Relaxed structures from a DFT study of these cases:
- an O vacancy with added 2 H near the interface of amorphous SiO2 on amorphous InGaZnO4 (model 2)
- an O vacancy near the interface of amorphous SiO2 on amorphous InGaZnO4 (model 2)

They can include metastable forms and reference structures, such as a clean host or a free molecule. Learned potentials proposed many of the starting structures, and made any amorphous part.

A periodic cell (Ga20H2In20O149Si35Zn20), relaxed in r2SCAN:
246
Lattice="11 0 0 0 11 0 0 0 26.7144" pbc="T T T"
O 4.738 3.213 -0.001
In 8.362 5.817 0.101
In 10.991 9.047 0.099
Zn 9.01 1.189 0.244
O 6.975 1.488 0.166
O 3.524 9.074 0.179
Zn 10.706 3.559 0.623
O 7.22 3.986 0.566
O 6.651 6.926 0.753
O 6.786 9.516 0.928
Zn 5.9 0.215 1.013
O 9.73 10.571 0.988
Ga 2.539 10.541 1.118
Zn 2.671 7.584 1.271
O 9.728 7.842 1.336
Zn 2.337 2.562 1.736
O 3.945 6.235 1.697
O 4.224 0.074 1.802
O 9.536 2.437 1.801
O 1.44 9.199 1.833
O 1.012 4.095 2.02
O 9.065 5.352 2.096
O 1.615 0.861 2.17
In 8.476 9.254 2.28
Zn 10.557 0.742 2.447
Zn 10.696 6.573 2.37
In 7.885 3.455 2.596
In 5.7 6.663 2.61
O 1.48 6.847 2.948
O 3.499 3.318 3.003
In 2.817 5.246 3.186
O 6.598 2.001 3.349
O 7.457 7.646 3.453
Ga 4.573 10.255 3.452
O 8.938 10.841 3.536
O 6.746 5.073 3.644
Ga 1.633 8.597 3.646
O 3.548 8.744 3.693
O 6.375 10.194 3.745
In 0.05 3.61 3.79
Ga 8.484 6.003 3.839
Zn 4.815 2.385 4.012
Zn 1.927 0.844 4.263
O 0.156 1.644 4.251
Ga 7.361 0.68 4.432
O 9.143 4.092 4.402
O 4.429 6.246 4.422
O 10.058 6.758 4.433
O 3.876 0.611 4.489
O 0.928 10.022 4.622
Zn 10.088 0.091 5.142
O 1.534 4.653 5.067
Zn 6.893 8.686 5.103
Ga 5.732 5.136 5.327
Ga 3.723 7.709 5.452
O 1.805 7.777 5.538
O 8.647 1.364 5.635
O 4.58 3.632 5.593
O 5.044 9.001 5.951
Ga 2.768 3.613 6.09
In 0.25 6.336 6.112
O 6.661 6.735 6.11
O 8.336 9.565 6.062
O 6.199 0.949 6.208
O 2.358 1.799 6.209
In 9.05 3.269 6.404
O 7.045 4.229 6.398
In 4.331 0.047 6.495
Ga 1.101 9.483 6.457
O 10.985 10.966 6.926
O 3.998 6.667 7.029
O 9.555 5.335 7.124
Zn 6.162 2.675 7.236
O 2.711 9.861 7.246
Zn 7.898 0.401 7.269
Ga 0.898 1.492 7.347
Ga 7.737 5.798 7.308
O 10.916 3.041 7.379
O 10.888 8.31 7.423
Zn 5.586 7.744 7.477
Ga 9.075 8.828 7.535
O 2.802 4.086 7.858
O 8.051 2.285 8.089
O 1.111 6.109 8.165
Ga 2.997 5.91 8.337
O 8.193 7.428 8.362
O 4.464 0.574 8.565
Zn 0.114 4.476 8.68
O 8.431 10.135 8.737
Zn 3.391 2.48 8.817
O 1.722 1.41 8.99
O 5.418 3.02 8.977
O 7.192 5.245 9.049
O 5.443 8.713 9.05
Ga 0.71 7.804 9.206
In 3.558 9.693 9.156
O 2.625 7.739 9.589
Ga 8.635 2.691 9.757
O 4.125 5.67 9.815
Ga 8.756 6.139 9.778
Ga 5.654 4.612 9.867
Zn 9.959 10.555 9.919
O 10.002 1.498 10.039
O 0.625 9.562 9.993
O 9.526 4.367 10.092
O 10.352 7.07 10.182
In 7.151 8.892 10.187
In 5.255 1.254 10.447
Ga 0.736 1.996 10.394
O 1.118 3.828 10.664
O 3.686 2.594 10.809
O 7.392 2.078 11.025
Ga 3.718 7.072 11.123
O 3.596 10.603 11.056
O 7.93 7.078 11.156
O 6.198 10.524 11.282
O 8.864 9.703 11.418
Ga 2.8 3.958 11.562
O 5.85 4.69 11.703
In 1.657 10.103 11.746
Zn 10.673 4.618 11.827
O 5.359 7.756 11.823
O 0.889 1.045 11.918
O 2.97 5.718 12.221
In 9.716 7.896 12.206
In 7.796 0.372 12.288
O 2.818 8.339 12.356
Zn 6.796 3.272 12.576
In 4.62 9.587 12.649
In 6.742 6.312 12.728
O 10.88 6.255 12.754
O 10.342 3.143 13.236
Zn 1.508 7.093 13.202
O 6.089 1.686 13.315
O 2.632 3.42 13.326
O 8.062 4.518 13.344
O 0.348 8.997 13.308
In 1.135 1.926 13.746
O 8.232 7.493 13.789
O 2.189 10.799 13.807
O 8.6 0.213 14.069
In 3.471 5.062 14.236
Si 9.282 3.895 14.254
O 5.454 10.413 14.302
O 5.339 6.129 14.399
Si 1.054 9.897 14.505
Si 5.556 0.975 14.691
H 10.024 4.939 14.928
O 2.23 6.529 15.083
O 10.977 10.958 15.093
O 4.11 1.564 15.181
Si 9.382 10.677 15.33
O 8.629 2.894 15.364
Si 8.321 7.772 15.384
O 1.594 2.493 15.62
O 9.172 9.109 15.649
Si 5.398 7.108 15.729
O 4.17 8.163 15.668
O 1.607 8.981 15.702
O 6.547 1.352 15.933
O 6.776 7.894 15.883
Si 2.627 7.792 16.05
Si 3.102 2.413 16.093
O 3.828 3.973 16.149
O 9.018 6.598 16.229
Si 8.012 1.833 16.427
O 8.964 0.543 16.619
O 5.139 6.109 16.97
H 10.296 4.581 17.101
Si 4.621 4.666 17.444
Si 9.43 5.689 17.5
O 3.061 1.977 17.635
O 2.549 7.572 17.64
O 8.016 2.476 17.911
O 5.837 3.756 17.919
O 8.069 5.121 18.177
O 0.678 0.87 18.479
Si 7.319 3.752 18.586
O 10.217 6.615 18.555
O 3.602 4.84 18.659
Si 1.973 1.842 18.813
Si 2.636 7.975 19.208
O 1.392 3.267 19.316
O 9.863 9.833 19.443
O 3.013 9.524 19.466
Si 10.831 0.139 19.669
O 1.238 7.584 19.889
O 2.889 1.151 19.962
Si 10.887 6.727 20.013
O 3.753 7.093 19.96
Si 3.842 5.498 20.131
O 7.284 3.64 20.196
O 9.906 1.24 20.447
Si 2.575 10.674 20.533
O 0.163 5.236 20.613
Si 1.301 4.077 20.719
O 5.314 5.244 20.672
O 0.98 10.591 20.686
O 9.909 7.617 20.944
Si 9.364 9.128 20.858
O 2.702 4.832 21.057
O 7.761 9.155 21.145
Si 6.465 4.383 21.387
Si 9.371 0.76 21.913
O 1.047 2.95 21.851
O 7.752 0.658 22.044
O 9.862 10.183 22.033
O 3.234 10.549 21.972
O 5.739 3.263 22.287
O 7.367 5.381 22.252
O 5.669 9.94 22.437
Si 7.255 10.118 22.375
O 10.007 1.74 23.02
Si 4.377 10.649 23.08
Si 0.482 2.381 23.244
O 9.639 5.071 23.435
O 8.657 7.438 23.409
O 4.815 1.136 23.51
Si 8.221 5.874 23.539
Si 5.241 2.671 23.678
O 7.86 9.823 23.86
O 1.362 1.276 24.06
O 3.896 3.42 24.239
O 0.527 3.585 24.301
O 0.94 6.098 24.317
O 3.805 9.918 24.389
Si 10.784 4.984 24.543
Si 8.84 8.664 24.451
O 6.42 2.878 24.782
O 7.52 5.596 24.938
O 3.245 7.348 24.861
O 10.312 9.085 24.871
Si 2.053 6.416 25.445
Si 3.991 8.687 25.403
O 5.585 8.402 25.458
Si 1.188 1.298 25.687
Si 3.429 3.563 25.776
O 8.149 8.158 25.859
O 2.708 4.99 25.985
O 10.221 4.984 26.084
O 10.768 1.873 26.21
O 2.363 2.384 26.301
O 1.517 10.834 26.281
Si 6.346 2.949 26.403
O 1.301 7.194 26.641
Si 6.71 8.283 26.582

A periodic cell (Ga20H2In20O149Si35Zn20, charge +2), relaxed in r2SCAN:
246
Lattice="11 0 0 0 11 0 0 0 26.7144" pbc="T T T"
In 8.42 5.851 0.125
In 0.013 9.044 0.093
Zn 9.039 1.18 0.237
O 7.006 1.5 0.165
O 3.547 9.072 0.194
O 7.262 3.999 0.547
Zn 10.73 3.552 0.601
O 6.706 6.948 0.767
O 6.774 9.525 0.94
Zn 5.905 0.235 0.996
O 9.742 10.556 0.995
Ga 2.553 10.542 1.111
Zn 2.68 7.58 1.26
O 9.727 7.801 1.295
Zn 2.359 2.561 1.707
O 3.947 6.231 1.702
O 4.229 0.093 1.798
O 9.57 2.438 1.823
O 1.444 9.199 1.826
O 1.028 4.096 2.008
O 9.081 5.336 2.119
O 1.613 0.866 2.162
In 8.481 9.222 2.254
Zn 10.565 0.716 2.439
Zn 10.699 6.56 2.368
In 7.881 3.446 2.57
In 5.705 6.659 2.596
O 3.492 3.309 3.009
O 1.472 6.841 2.956
In 2.805 5.234 3.175
O 6.592 1.988 3.327
Ga 4.548 10.254 3.438
O 7.45 7.639 3.464
O 8.929 10.795 3.538
O 6.734 5.061 3.639
Ga 1.621 8.593 3.635
In 0.013 3.576 3.733
O 3.527 8.743 3.708
Ga 8.473 5.99 3.841
O 6.339 10.177 3.77
Zn 4.811 2.369 3.995
Zn 1.904 0.821 4.232
O 0.15 1.629 4.275
Ga 7.354 0.652 4.381
O 9.129 4.075 4.407
O 4.406 6.231 4.439
O 10.035 6.762 4.442
O 3.835 0.612 4.473
O 0.902 10.004 4.624
Zn 10.078 0.094 5.136
O 1.502 4.611 5.071
Zn 6.849 8.677 5.099
Ga 5.714 5.116 5.308
Ga 3.693 7.689 5.459
O 8.596 1.324 5.618
O 4.564 3.604 5.608
O 1.776 7.758 5.552
O 4.997 8.985 5.978
Ga 2.741 3.569 6.081
In 0.246 6.292 6.071
O 6.633 6.717 6.118
O 8.24 9.568 6.131
O 6.128 0.943 6.222
O 2.352 1.753 6.305
In 9 3.219 6.374
O 7.028 4.214 6.4
In 4.255 0.045 6.471
Ga 1.06 9.45 6.452
O 10.933 10.926 6.943
O 9.535 5.294 7.13
O 3.94 6.67 7.077
Zn 7.808 0.361 7.235
Zn 6.085 2.674 7.185
Ga 7.715 5.778 7.302
O 2.652 9.852 7.263
Ga 0.844 1.45 7.389
O 10.828 2.972 7.41
O 10.845 8.274 7.431
Zn 5.563 7.717 7.465
Ga 9.045 8.818 7.551
O 2.751 4.051 7.855
O 8.018 2.227 8.094
O 1.048 6.065 8.191
Ga 2.933 5.849 8.334
O 8.211 7.387 8.369
O 4.368 0.553 8.56
Zn 10.9 4.498 8.592
Zn 3.269 2.434 8.81
O 8.374 10.108 8.795
O 5.342 3.035 8.928
O 5.42 8.677 9.049
O 1.574 1.407 9.089
O 7.109 5.265 9.057
In 3.55 9.631 9.124
Ga 0.616 7.743 9.183
O 2.518 7.752 9.635
Ga 8.568 2.672 9.756
Ga 5.569 4.608 9.83
Ga 8.686 6.118 9.788
O 4.014 5.638 9.878
O 0.404 9.474 10.012
Zn 9.85 10.594 9.968
O 9.455 4.345 10.094
In 7.089 8.972 10.183
In 5.239 1.253 10.327
O 9.878 1.496 10.332
O 10.329 6.97 10.264
Ga 0.659 1.963 10.555
O 3.66 2.568 10.783
O 7.226 2.026 10.94
O 1.01 3.738 11.02
O 3.49 10.5 11.042
Ga 3.542 7.053 11.145
O 7.86 7.145 11.132
O 6.092 10.543 11.329
Ga 2.779 3.88 11.633
O 8.774 9.748 11.583
In 1.559 9.968 11.644
O 5.885 4.725 11.708
O 5.158 7.843 11.817
O 0.955 0.927 12.028
Zn 10.469 4.499 12.077
In 9.718 7.878 12.144
In 7.71 0.412 12.309
O 2.927 5.638 12.32
O 2.647 8.227 12.413
Zn 6.755 3.263 12.474
In 6.513 6.497 12.58
In 4.446 9.659 12.724
O 8.607 3.588 12.928
O 10.706 6.205 12.979
Zn 1.456 6.869 13.221
O 0.272 9.035 13.271
O 3.049 3.238 13.369
O 6.334 1.701 13.508
O 8.137 7.399 13.726
In 1.593 1.752 13.798
O 10.888 3.033 13.784
O 2.417 10.573 13.83
O 9.089 0.979 13.955
Si 9.355 2.735 14.065
In 3.575 4.961 14.298
O 5.678 10.361 14.258
O 5.424 6.119 14.407
Si 1.159 9.758 14.443
Si 5.753 0.887 14.805
O 8.883 9.499 15.116
O 0.187 10.904 15.081
O 2.284 6.354 15.166
Si 8.178 8.062 15.16
Si 9.594 10.957 15.2
O 4.325 1.42 15.346
O 8.694 2.983 15.534
O 4.162 8.116 15.62
O 1.537 8.765 15.644
O 1.857 2.339 15.706
H 9.854 6.523 15.7
Si 5.415 7.103 15.726
O 6.774 7.967 15.912
O 6.776 1.17 16.054
Si 2.642 7.674 16.062
Si 3.334 2.326 16.237
O 4.034 3.898 16.199
O 9.151 6.999 16.181
O 9.233 0.64 16.596
Si 8.146 1.849 16.586
O 5.253 6.11 16.979
Si 4.741 4.664 17.493
O 2.631 7.569 17.657
O 3.277 1.96 17.79
O 8.182 5.132 17.943
Si 8.89 6.554 17.902
O 5.973 3.783 17.988
O 8.135 2.477 18.057
H 8.042 7.661 18.327
O 0.817 0.847 18.494
O 10.372 6.516 18.475
Si 7.46 3.823 18.623
O 3.684 4.864 18.659
Si 2.096 1.822 18.89
Si 2.716 7.993 19.226
O 1.496 3.259 19.326
O 9.928 9.822 19.395
O 3.099 9.536 19.475
Si 10.926 0.113 19.658
O 1.295 7.609 19.87
Si 10.985 6.711 19.999
O 3.811 7.101 19.984
O 2.943 1.139 20.09
Si 3.91 5.506 20.148
O 7.507 3.871 20.22
O 9.999 1.222 20.413
O 0.252 5.235 20.597
O 5.4 5.261 20.631
Si 2.632 10.637 20.594
Si 1.383 4.065 20.731
O 1.036 10.517 20.682
O 9.901 7.581 20.82
Si 9.402 9.123 20.818
O 2.781 4.826 21.07
O 7.801 9.149 21.095
Si 6.564 4.484 21.416
Si 9.428 0.751 21.872
O 1.097 2.95 21.853
O 7.806 0.657 21.95
O 9.909 10.164 21.989
O 3.248 10.454 22.039
O 5.868 3.316 22.268
O 7.378 5.537 22.285
Si 7.292 10.131 22.323
O 5.709 9.946 22.392
O 10.046 1.727 22.985
Si 4.441 10.661 23.085
Si 0.512 2.379 23.241
O 4.88 1.176 23.392
O 9.651 5.093 23.432
O 8.765 7.504 23.417
Si 5.313 2.699 23.64
Si 8.275 5.959 23.569
O 7.896 9.873 23.811
O 1.396 1.282 24.054
O 3.959 3.43 24.203
O 0.531 3.588 24.289
O 0.957 6.107 24.294
Si 10.803 4.993 24.536
Si 8.88 8.745 24.453
O 3.93 10.005 24.456
O 6.476 2.884 24.763
O 3.23 7.422 24.815
O 10.343 9.195 24.876
O 7.57 5.686 24.963
Si 2.078 6.444 25.41
Si 4.02 8.712 25.411
O 5.598 8.357 25.464
Si 1.225 1.308 25.682
Si 3.475 3.586 25.738
O 2.767 5.023 25.929
O 8.17 8.252 25.851
O 10.254 4.99 26.082
O 10.798 1.869 26.21
O 2.395 2.415 26.278
O 1.558 10.847 26.274
Si 6.387 2.962 26.384
O 1.322 7.197 26.622
Si 6.731 8.298 26.579
O 4.778 3.232 26.685

A periodic cell (Ga20H2In20O149Si35Zn20), relaxed in r2SCAN:
246
Lattice="11 0 0 0 11 0 0 0 26.7144" pbc="T T T"
In 8.37 5.804 0.101
In 10.999 9.039 0.109
Zn 9.017 1.174 0.243
O 6.981 1.47 0.153
O 3.53 9.073 0.18
O 7.234 3.968 0.549
Zn 10.706 3.547 0.625
O 6.666 6.92 0.753
O 6.789 9.509 0.934
Zn 5.909 0.213 1.032
O 9.734 10.56 0.997
Ga 2.543 10.538 1.125
Zn 2.672 7.582 1.27
O 9.732 7.828 1.337
Zn 2.339 2.556 1.734
O 3.943 6.233 1.692
O 4.226 0.071 1.81
O 9.533 2.424 1.801
O 1.443 9.192 1.833
O 1.008 4.085 2.025
O 9.06 5.338 2.096
O 1.613 0.858 2.175
In 8.478 9.237 2.285
Zn 10.691 6.554 2.374
Zn 10.551 0.732 2.456
In 7.876 3.438 2.591
In 5.698 6.655 2.605
O 1.474 6.838 2.948
O 3.519 3.324 2.972
In 2.813 5.239 3.184
O 6.584 1.982 3.339
O 7.45 7.635 3.458
Ga 4.556 10.251 3.462
O 8.923 10.826 3.542
O 6.733 5.058 3.637
Ga 1.617 8.587 3.649
O 3.529 8.742 3.701
In 0.037 3.6 3.792
Ga 8.471 5.984 3.839
O 6.356 10.181 3.755
Zn 4.802 2.379 4.01
Zn 1.905 0.829 4.273
O 0.142 1.633 4.258
Ga 7.342 0.666 4.434
O 9.126 4.071 4.4
O 4.417 6.241 4.415
O 10.046 6.739 4.43
O 3.851 0.612 4.489
O 0.904 10.011 4.621
O 1.522 4.634 5.069
Zn 6.873 8.674 5.11
Zn 10.068 0.083 5.151
Ga 5.711 5.124 5.322
Ga 3.705 7.702 5.451
O 1.782 7.768 5.542
O 8.622 1.344 5.641
O 4.553 3.624 5.591
O 5.022 8.995 5.96
Ga 2.747 3.602 6.111
In 0.231 6.32 6.111
O 6.638 6.716 6.104
O 8.303 9.561 6.084
O 6.171 0.945 6.207
O 2.344 1.784 6.252
In 9.028 3.241 6.407
O 7.027 4.207 6.388
In 4.299 0.049 6.496
Ga 1.073 9.467 6.459
O 10.961 10.952 6.932
O 3.971 6.652 7.018
O 9.539 5.298 7.11
Zn 6.138 2.667 7.235
O 2.679 9.865 7.246
Zn 7.857 0.377 7.278
Ga 7.723 5.776 7.297
Ga 0.878 1.465 7.387
O 10.884 3.004 7.399
O 10.854 8.301 7.428
Zn 5.567 7.721 7.476
Ga 9.037 8.821 7.56
O 2.776 4.09 7.875
O 8.029 2.256 8.107
O 1.062 6.084 8.158
Ga 2.957 5.928 8.337
O 8.182 7.387 8.338
O 4.43 0.576 8.561
Zn 0.046 4.467 8.665
Zn 3.337 2.478 8.833
O 8.362 10.108 8.768
O 1.676 1.392 9.048
O 5.376 3.031 8.963
O 7.17 5.22 9.038
O 5.408 8.695 9.045
In 3.536 9.681 9.147
Ga 0.656 7.792 9.201
O 2.566 7.73 9.54
Ga 8.602 2.669 9.781
O 4.13 5.716 9.789
Ga 8.708 6.135 9.774
Ga 5.625 4.617 9.864
O 0.497 9.539 10.021
Zn 9.838 10.551 9.988
O 9.968 1.484 10.129
O 9.491 4.354 10.098
O 10.323 7.029 10.196
In 7.043 8.904 10.267
In 5.253 1.285 10.405
Ga 0.705 1.966 10.473
O 1.075 3.795 10.737
O 3.674 2.592 10.818
O 7.338 2.086 11.04
O 3.51 10.572 11.032
Ga 3.701 7.062 11.109
O 7.885 7.082 11.143
O 6.095 10.566 11.301
O 8.746 9.701 11.487
Ga 2.762 3.909 11.609
O 5.829 4.709 11.699
In 1.587 10.08 11.712
Zn 10.616 4.654 11.817
O 5.315 7.823 11.842
O 0.913 1.057 12.038
O 2.976 5.675 12.216
In 9.681 7.906 12.194
O 2.739 8.259 12.276
In 7.647 0.359 12.392
Zn 6.83 3.322 12.567
In 6.693 6.354 12.719
In 4.436 9.627 12.728
O 10.817 6.264 12.787
Zn 1.48 7.041 13.168
O 8.036 4.627 13.348
O 0.332 9.012 13.29
O 6.129 1.775 13.405
O 10.323 3.327 13.378
O 2.61 3.398 13.381
In 0.982 2.054 13.822
O 8.198 7.528 13.776
O 2.433 10.515 13.761
O 8.914 0.593 13.887
In 3.477 5.056 14.233
O 5.593 10.438 14.223
Si 9.207 4.065 14.352
O 5.31 6.171 14.387
Si 1.156 9.839 14.46
Si 5.612 0.976 14.731
O 0.158 0.027 14.979
H 9.864 5.108 15.126
O 2.209 6.496 15.078
O 4.159 1.507 15.245
Si 9.522 10.885 15.168
Si 8.255 7.972 15.324
O 8.49 3.054 15.409
O 9.065 9.36 15.409
O 1.631 2.457 15.674
Si 5.364 7.163 15.703
O 4.104 8.181 15.65
O 1.515 8.922 15.732
O 6.699 8.03 15.817
O 6.636 1.248 15.971
Si 3.148 2.397 16.116
O 3.876 3.963 16.136
Si 2.575 7.757 16.054
O 8.984 6.947 16.339
Si 8.054 1.885 16.436
O 9.172 0.721 16.496
O 5.175 6.138 16.945
Si 4.662 4.685 17.423
O 2.553 7.535 17.644
O 3.119 1.986 17.665
O 5.873 3.772 17.903
Si 8.815 6.531 17.899
O 8.028 2.442 17.952
O 8.116 5.082 18.004
O 0.725 0.852 18.478
Si 7.366 3.772 18.553
O 3.638 4.856 18.635
O 10.289 6.44 18.555
H 7.986 7.524 18.597
Si 2.014 1.83 18.825
Si 2.645 7.958 19.206
O 1.426 3.252 19.327
O 3.026 9.508 19.45
O 9.894 9.812 19.424
Si 10.866 0.119 19.658
O 1.247 7.57 19.887
O 2.919 1.13 19.977
Si 10.924 6.675 20.021
O 3.763 7.087 19.966
Si 3.877 5.491 20.117
O 7.362 3.726 20.169
O 9.937 1.217 20.432
Si 2.599 10.649 20.533
O 5.358 5.262 20.642
Si 1.353 4.05 20.737
O 0.227 5.22 20.68
O 1.003 10.566 20.684
Si 9.384 9.104 20.84
O 9.906 7.58 20.9
O 2.766 4.793 21.053
O 7.782 9.137 21.132
Si 6.51 4.415 21.37
Si 9.4 0.738 21.897
O 1.103 2.915 21.859
O 7.78 0.642 22.021
O 9.885 10.156 22.015
O 3.253 10.501 21.971
O 7.388 5.424 22.246
O 5.789 3.284 22.265
O 5.693 9.927 22.427
Si 7.278 10.106 22.361
O 10.035 1.717 23.003
Si 4.404 10.644 23.068
Si 0.507 2.36 23.244
O 4.839 1.145 23.444
O 9.646 5.057 23.437
O 8.707 7.443 23.415
Si 8.245 5.886 23.541
Si 5.269 2.676 23.647
O 7.881 9.822 23.847
O 1.38 1.259 24.067
O 3.92 3.413 24.218
O 0.536 3.571 24.293
O 0.947 6.088 24.312
O 3.848 9.943 24.401
Si 10.795 4.97 24.541
Si 8.861 8.673 24.456
O 6.441 2.864 24.761
O 3.241 7.37 24.845
O 7.531 5.61 24.933
O 10.328 9.107 24.882
Si 2.064 6.418 25.434
Si 4.002 8.695 25.404
O 5.592 8.388 25.462
Si 1.201 1.292 25.693
Si 3.447 3.559 25.756
O 8.159 8.169 25.858
O 2.736 4.992 25.959
O 10.23 4.97 26.082
O 10.778 1.865 26.21
O 2.374 2.388 26.292
O 1.53 10.832 26.288
Si 6.36 2.933 26.384
O 1.31 7.185 26.635
Si 6.72 8.279 26.583
O 4.755 3.204 26.691

A periodic cell (Ga20H2In20O149Si35Zn20), relaxed in r2SCAN:
246
Lattice="11 0 0 0 11 0 0 0 26.7144" pbc="T T T"
In 8.387 5.793 0.104
In 0.017 9.027 0.113
Zn 9.035 1.161 0.247
O 6.998 1.458 0.158
O 3.547 9.062 0.184
Zn 10.722 3.535 0.629
O 7.252 3.956 0.552
O 6.682 6.909 0.757
O 6.807 9.497 0.938
Zn 5.926 0.201 1.038
O 9.752 10.547 1.001
Ga 2.561 10.526 1.129
Zn 2.69 7.569 1.274
O 9.748 7.815 1.339
Zn 2.355 2.545 1.737
O 3.96 6.22 1.696
O 4.243 0.058 1.814
O 9.55 2.411 1.804
O 1.46 9.18 1.837
O 1.024 4.073 2.029
O 9.077 5.325 2.1
O 1.63 0.846 2.179
In 8.496 9.224 2.288
Zn 10.709 6.542 2.378
Zn 10.569 0.72 2.459
In 7.893 3.426 2.594
In 5.716 6.642 2.609
O 3.536 3.311 2.977
O 1.491 6.825 2.951
In 2.831 5.227 3.189
O 6.602 1.97 3.343
O 7.468 7.622 3.462
Ga 4.574 10.238 3.467
O 8.941 10.813 3.546
O 6.75 5.046 3.641
Ga 1.635 8.575 3.653
O 3.546 8.729 3.705
In 0.055 3.588 3.796
Ga 8.489 5.971 3.843
O 6.374 10.168 3.759
Zn 4.819 2.367 4.013
Zn 1.923 0.817 4.277
O 0.16 1.621 4.261
Ga 7.36 0.654 4.438
O 9.143 4.059 4.404
O 4.435 6.229 4.419
O 10.065 6.726 4.433
O 3.869 0.599 4.493
O 0.922 9.998 4.625
O 1.54 4.622 5.073
Zn 6.891 8.661 5.114
Zn 10.086 0.07 5.155
Ga 5.728 5.112 5.326
Ga 3.723 7.689 5.455
O 1.8 7.756 5.545
O 8.64 1.332 5.645
O 4.57 3.612 5.594
O 5.04 8.983 5.963
Ga 2.764 3.59 6.115
In 0.248 6.308 6.115
O 6.656 6.704 6.108
O 8.322 9.548 6.088
O 6.189 0.932 6.211
O 2.362 1.772 6.256
In 9.046 3.229 6.411
O 7.044 4.195 6.392
In 4.317 0.037 6.5
Ga 1.091 9.455 6.463
O 10.979 10.939 6.935
O 3.99 6.64 7.022
O 9.556 5.286 7.114
Zn 6.157 2.654 7.24
O 2.697 9.853 7.249
Zn 7.875 0.365 7.282
Ga 7.74 5.764 7.301
Ga 0.895 1.453 7.391
O 10.903 2.993 7.402
O 10.872 8.288 7.431
Zn 5.585 7.709 7.48
Ga 9.055 8.808 7.564
O 2.794 4.078 7.879
O 8.047 2.244 8.111
O 1.081 6.072 8.162
Ga 2.975 5.915 8.341
O 8.199 7.375 8.342
O 4.447 0.564 8.564
Zn 0.068 4.454 8.67
Zn 3.355 2.466 8.836
O 8.381 10.096 8.772
O 5.394 3.019 8.967
O 7.188 5.208 9.042
O 5.426 8.684 9.049
O 1.693 1.38 9.051
Ga 0.675 7.78 9.205
In 3.554 9.668 9.151
O 2.585 7.718 9.544
Ga 8.62 2.657 9.784
O 4.148 5.704 9.793
Ga 8.727 6.123 9.778
Ga 5.643 4.604 9.868
O 0.517 9.528 10.023
Zn 9.857 10.539 9.991
O 9.985 1.472 10.131
O 9.509 4.342 10.102
O 10.34 7.019 10.199
In 7.061 8.891 10.271
In 5.269 1.272 10.41
Ga 0.722 1.954 10.475
O 1.093 3.784 10.739
O 3.691 2.58 10.822
O 7.356 2.074 11.043
O 3.529 10.561 11.035
Ga 3.72 7.051 11.113
O 7.903 7.069 11.148
O 6.114 10.553 11.305
O 8.765 9.688 11.49
Ga 2.779 3.899 11.611
O 5.846 4.696 11.702
In 1.606 10.069 11.716
Zn 10.634 4.64 11.822
O 5.333 7.811 11.846
O 0.931 1.046 12.041
O 2.993 5.664 12.219
In 9.699 7.894 12.199
O 2.757 8.249 12.28
In 7.666 0.348 12.393
Zn 6.846 3.309 12.572
In 6.712 6.341 12.723
In 4.455 9.615 12.731
O 10.836 6.252 12.789
Zn 1.498 7.029 13.172
O 8.054 4.614 13.35
O 0.349 9 13.293
O 6.145 1.761 13.407
O 10.342 3.314 13.383
O 2.627 3.386 13.383
In 1.002 2.04 13.825
O 8.216 7.514 13.78
O 2.449 10.506 13.765
O 8.928 0.581 13.893
In 3.494 5.044 14.236
O 5.61 10.425 14.228
Si 9.225 4.053 14.355
O 5.327 6.159 14.391
Si 1.172 9.827 14.463
Si 5.629 0.963 14.734
O 0.173 0.015 14.983
H 9.88 5.098 15.128
O 2.226 6.483 15.08
O 4.176 1.495 15.249
Si 9.538 10.873 15.172
Si 8.272 7.96 15.329
O 8.507 3.044 15.414
O 9.08 9.349 15.413
O 1.649 2.445 15.678
Si 5.381 7.151 15.707
O 4.12 8.169 15.654
O 1.532 8.909 15.735
O 6.716 8.019 15.82
O 6.654 1.236 15.974
Si 3.166 2.385 16.12
O 3.893 3.952 16.141
Si 2.591 7.744 16.057
O 9.001 6.937 16.345
Si 8.071 1.874 16.439
O 9.189 0.71 16.5
O 5.193 6.126 16.949
Si 4.679 4.673 17.427
O 2.567 7.521 17.647
O 3.136 1.974 17.67
O 5.89 3.76 17.908
Si 8.832 6.519 17.905
O 8.045 2.43 17.956
O 8.133 5.071 18.008
O 0.743 0.841 18.483
Si 7.383 3.761 18.557
O 3.656 4.845 18.639
O 10.306 6.427 18.56
H 8.004 7.512 18.605
Si 2.032 1.818 18.83
Si 2.662 7.945 19.208
O 1.445 3.24 19.332
O 3.04 9.496 19.449
O 9.911 9.8 19.429
Si 10.883 0.107 19.662
O 1.266 7.556 19.892
O 2.937 1.117 19.982
Si 10.941 6.662 20.026
O 3.782 7.077 19.968
Si 3.894 5.481 20.121
O 7.379 3.715 20.173
O 9.954 1.205 20.436
Si 2.615 10.635 20.536
O 5.375 5.251 20.646
Si 1.371 4.039 20.741
O 0.243 5.207 20.685
O 1.02 10.554 20.688
Si 9.402 9.092 20.844
O 9.924 7.569 20.905
O 2.783 4.784 21.057
O 7.8 9.126 21.137
Si 6.527 4.404 21.374
Si 9.418 0.726 21.901
O 1.122 2.904 21.864
O 7.798 0.631 22.025
O 9.903 10.145 22.02
O 3.271 10.48 21.972
O 7.406 5.414 22.248
O 5.808 3.275 22.27
O 5.712 9.915 22.433
Si 7.297 10.095 22.366
O 10.053 1.706 23.007
Si 4.42 10.631 23.07
Si 0.525 2.348 23.248
O 4.85 1.136 23.439
O 9.664 5.045 23.44
O 8.725 7.431 23.419
Si 8.262 5.874 23.544
Si 5.284 2.664 23.649
O 7.899 9.81 23.852
O 1.398 1.247 24.071
O 3.937 3.402 24.222
O 0.554 3.56 24.297
O 0.965 6.076 24.316
O 3.866 9.934 24.406
Si 10.812 4.958 24.545
Si 8.879 8.661 24.46
O 6.456 2.847 24.765
O 3.257 7.36 24.848
O 7.548 5.598 24.936
O 10.346 9.095 24.886
Si 2.082 6.406 25.437
Si 4.019 8.684 25.407
O 5.609 8.377 25.465
Si 1.219 1.281 25.697
Si 3.464 3.548 25.76
O 8.175 8.156 25.861
O 2.754 4.981 25.963
O 10.248 4.958 26.086
O 10.795 1.853 26.214
O 2.391 2.377 26.297
O 1.548 10.82 26.292
Si 6.377 2.92 26.388
O 1.328 7.174 26.639
Si 6.737 8.267 26.587
O 4.772 3.193 26.695
